Relaxed structures from a DFT study of MoO2Cl2 adsorbed on Mo(321)

They can include metastable forms and reference structures, such as a clean host or a free molecule. Learned potentials proposed many of the starting structures, and made any amorphous part.

A slab (Cl2Mo67O2), relaxed in rev-vdW-DF2 with the first 30 atoms held:
71
Lattice="9.9571 0 0 -1.9914 11.1768 0 0 0 22.5" pbc="T T F"
Mo 0 0 6
Mo 7.966 1.863 6
Mo 5.974 3.726 6
Mo 3.983 5.588 6
Mo 1.991 7.451 6
Mo 0 9.314 6
Mo 2.987 0.532 6.841
Mo 0.996 2.395 6.841
Mo 8.961 4.258 6.841
Mo 6.97 6.121 6.841
Mo 4.978 7.983 6.841
Mo 2.987 9.846 6.841
Mo 5.974 1.065 7.683
Mo 3.983 2.927 7.683
Mo 1.991 4.79 7.683
Mo 0 6.653 7.683
Mo 7.966 8.516 7.683
Mo 5.974 10.379 7.683
Mo 8.961 1.597 8.525
Mo 6.97 3.46 8.525
Mo 4.978 5.322 8.525
Mo 2.987 7.185 8.525
Mo 0.996 9.048 8.525
Mo -0.996 10.911 8.525
Mo 3.983 0.266 9.366
Mo 1.991 2.129 9.366
Mo 0 3.992 9.366
Mo 7.966 5.854 9.366
Mo 5.974 7.717 9.366
Mo 3.983 9.58 9.366
Mo 6.988 0.798 10.203
Mo 4.998 2.645 10.196
Mo 2.977 4.523 10.192
Mo 1.012 6.385 10.232
Mo -0.964 8.255 10.22
Mo 6.996 10.118 10.202
Mo 0.04 1.31 11.067
Mo 7.995 3.198 11.079
Mo 6.015 5.038 11.054
Mo 4.018 6.888 11.057
Mo 2.037 8.729 11.103
Mo 0.054 10.617 11.075
Mo 2.986 1.828 11.929
Mo 1.002 3.735 11.908
Mo -0.987 5.596 11.863
Mo 7.044 7.443 11.87
Mo 5.017 9.309 11.901
Mo 3.019 11.144 11.893
Mo 7.987 0.533 12.745
Mo 6 2.341 12.727
Mo 3.988 4.187 12.653
Mo 0.038 7.955 12.783
Mo 7.992 9.823 12.761
Mo 1.97 6.038 12.891
Mo 0.954 1.073 13.472
Mo 8.93 2.978 13.457
Mo 5.018 6.753 13.456
Mo 0.998 10.383 13.505
Mo 2.982 8.571 13.572
Mo 6.881 4.787 13.652
Mo 7.942 7.166 14.207
Mo 6.009 9.095 14.219
Mo 3.967 10.897 14.23
Mo 4.028 1.615 14.291
Mo -0.109 5.305 14.347
Mo 1.843 3.386 14.419
O 3.27 6.747 14.635
Mo 3.94 4.843 14.989
O 3.514 2.946 15.661
Cl 6.176 4.579 16.058
Cl 0.841 4.518 16.44

A slab (Cl2Mo67O2), relaxed in rev-vdW-DF2 with the first 30 atoms held:
71
Lattice="9.9571 0 0 -1.9914 11.1768 0 0 0 22.5" pbc="T T F"
Mo 0 0 6
Mo 7.966 1.863 6
Mo 5.974 3.726 6
Mo 3.983 5.588 6
Mo 1.991 7.451 6
Mo 0 9.314 6
Mo 2.987 0.532 6.841
Mo 0.996 2.395 6.841
Mo 8.961 4.258 6.841
Mo 6.97 6.121 6.841
Mo 4.978 7.983 6.841
Mo 2.987 9.846 6.841
Mo 5.974 1.065 7.683
Mo 3.983 2.927 7.683
Mo 1.991 4.79 7.683
Mo 0 6.653 7.683
Mo 7.966 8.516 7.683
Mo 5.974 10.379 7.683
Mo 8.961 1.597 8.525
Mo 6.97 3.46 8.525
Mo 4.978 5.322 8.525
Mo 2.987 7.185 8.525
Mo 0.996 9.048 8.525
Mo -0.996 10.911 8.525
Mo 3.983 0.266 9.366
Mo 1.991 2.129 9.366
Mo 0 3.992 9.366
Mo 7.966 5.854 9.366
Mo 5.974 7.717 9.366
Mo 3.983 9.58 9.366
Mo 6.994 0.806 10.218
Mo 4.999 2.664 10.208
Mo 3.007 4.519 10.217
Mo 1.013 6.367 10.196
Mo -0.983 8.25 10.211
Mo 6.978 10.116 10.199
Mo 0.028 10.646 11.047
Mo 0.05 1.291 11.076
Mo 8.023 3.164 11.079
Mo 6.02 5.031 11.071
Mo 4.011 6.908 11.063
Mo 2.026 8.769 11.071
Mo 3.02 1.834 11.923
Mo 1.02 3.682 11.941
Mo -0.97 5.576 11.931
Mo 6.963 7.452 11.875
Mo 4.985 9.319 11.857
Mo 3.043 11.174 11.893
Mo 0.018 7.966 12.668
Mo 7.99 0.508 12.772
Mo 5.995 2.405 12.756
Mo 3.993 4.25 12.757
Mo 1.996 6.111 12.759
Mo 7.969 9.818 12.759
Mo 8.962 2.944 13.489
Mo 6.948 4.788 13.484
Mo 4.96 6.706 13.465
Mo 3.006 8.501 13.517
Mo 0.996 10.393 13.517
Mo 0.992 1.016 13.66
Mo 3.996 1.652 14.221
Mo 1.982 3.456 14.234
Mo 4.022 10.91 14.202
Mo 0.035 5.469 14.309
Mo 7.83 7.153 14.296
Mo 5.986 9.098 14.368
Mo -0.778 9.154 15.205
O -0.418 7.118 15.444
Cl 1.68 9.315 15.684
O 7.265 8.595 15.756
Cl 0.666 0.246 16.041

A slab (Cl2Mo67O2), relaxed in rev-vdW-DF2 with the first 30 atoms held:
71
Lattice="9.9571 0 0 -1.9914 11.1768 0 0 0 22.5" pbc="T T F"
Mo 0 0 6
Mo 7.966 1.863 6
Mo 5.974 3.726 6
Mo 3.983 5.588 6
Mo 1.991 7.451 6
Mo 0 9.314 6
Mo 2.987 0.532 6.841
Mo 0.996 2.395 6.841
Mo 8.961 4.258 6.841
Mo 6.97 6.121 6.841
Mo 4.978 7.983 6.841
Mo 2.987 9.846 6.841
Mo 5.974 1.065 7.683
Mo 3.983 2.927 7.683
Mo 1.991 4.79 7.683
Mo 0 6.653 7.683
Mo 7.966 8.516 7.683
Mo 5.974 10.379 7.683
Mo 8.961 1.597 8.525
Mo 6.97 3.46 8.525
Mo 4.978 5.322 8.525
Mo 2.987 7.185 8.525
Mo 0.996 9.048 8.525
Mo -0.996 10.911 8.525
Mo 3.983 0.266 9.366
Mo 1.991 2.129 9.366
Mo 0 3.992 9.366
Mo 7.966 5.854 9.366
Mo 5.974 7.717 9.366
Mo 3.983 9.58 9.366
Mo 6.989 0.797 10.213
Mo 4.993 2.656 10.208
Mo 3.008 4.519 10.222
Mo 1.005 6.386 10.192
Mo -0.971 8.256 10.216
Mo 6.99 10.117 10.202
Mo 4.016 6.909 11.047
Mo 0.045 1.308 11.069
Mo 8 3.186 11.067
Mo 6.003 5.037 11.083
Mo 2.043 8.74 11.077
Mo 0.058 10.612 11.072
Mo 3.02 1.846 11.928
Mo 1.003 3.727 11.889
Mo -0.989 5.595 11.866
Mo 7.026 7.455 11.888
Mo 5.014 9.295 11.914
Mo 3.017 11.126 11.923
Mo 6.019 2.356 12.746
Mo 7.987 0.515 12.754
Mo 4.043 4.228 12.783
Mo 1.999 6.095 12.756
Mo 0.022 7.96 12.757
Mo 7.987 9.857 12.751
Mo 0.966 1.066 13.482
Mo 8.926 2.972 13.472
Mo 6.995 4.795 13.515
Mo 5.013 6.723 13.506
Mo 0.995 10.396 13.492
Mo 2.98 8.472 13.65
Mo 8.019 7.192 14.211
Mo 5.995 9.113 14.226
Mo 3.956 10.913 14.236
Mo 4.035 1.644 14.251
Mo 1.811 3.449 14.264
Mo -0.025 5.381 14.376
O 3.736 3.615 14.962
Mo 3.088 5.597 15.143
O 1.277 4.872 15.768
Cl 5.539 5.795 15.752
Cl 2.484 7.791 16.037

A slab (Cl2Mo67O2), relaxed in rev-vdW-DF2 with the first 30 atoms held:
71
Lattice="9.9571 0 0 -1.9914 11.1768 0 0 0 22.5" pbc="T T F"
Mo 0 0 6
Mo 7.966 1.863 6
Mo 5.974 3.726 6
Mo 3.983 5.588 6
Mo 1.991 7.451 6
Mo 0 9.314 6
Mo 2.987 0.532 6.841
Mo 0.996 2.395 6.841
Mo 8.961 4.258 6.841
Mo 6.97 6.121 6.841
Mo 4.978 7.983 6.841
Mo 2.987 9.846 6.841
Mo 5.974 1.065 7.683
Mo 3.983 2.927 7.683
Mo 1.991 4.79 7.683
Mo 0 6.653 7.683
Mo 7.966 8.516 7.683
Mo 5.974 10.379 7.683
Mo 8.961 1.597 8.525
Mo 6.97 3.46 8.525
Mo 4.978 5.322 8.525
Mo 2.987 7.185 8.525
Mo 0.996 9.048 8.525
Mo -0.996 10.911 8.525
Mo 3.983 0.266 9.366
Mo 1.991 2.129 9.366
Mo 0 3.992 9.366
Mo 7.966 5.854 9.366
Mo 5.974 7.717 9.366
Mo 3.983 9.58 9.366
Mo 6.992 0.793 10.202
Mo 4.989 2.655 10.211
Mo 3.008 4.511 10.22
Mo 1.025 6.381 10.218
Mo -0.976 8.251 10.196
Mo 6.982 10.112 10.208
Mo 0.033 1.325 11.073
Mo 8.005 3.181 11.09
Mo 6.026 5.033 11.069
Mo 4.03 6.88 11.09
Mo 2.041 8.748 11.056
Mo 0.028 10.612 11.055
Mo 2.992 1.839 11.889
Mo 1.026 3.716 11.898
Mo -0.933 5.582 11.89
Mo 7.01 7.428 11.911
Mo 5.005 9.316 11.897
Mo 3.012 11.135 11.891
Mo 5.988 2.339 12.737
Mo 7.976 9.834 12.737
Mo 7.976 0.511 12.766
Mo 3.998 4.239 12.789
Mo 2.007 6.091 12.777
Mo 0.029 7.973 12.755
Mo 0.963 1.1 13.474
Mo 8.971 2.91 13.544
Mo 6.969 4.839 13.536
Mo 2.981 8.54 13.506
Mo 0.942 10.33 13.477
Mo 4.957 6.772 13.55
Mo 3.858 1.408 14.247
Mo 0.009 5.322 14.208
Mo 7.993 7.251 14.223
Mo 5.949 9.051 14.234
Mo 2.012 3.466 14.349
Mo 3.985 10.862 14.325
O 5.136 4.997 14.576
Mo 5.576 3.091 15.158
O 3.556 3.002 15.55
Cl 7.944 3.612 15.824
Cl 5.929 0.957 16.455
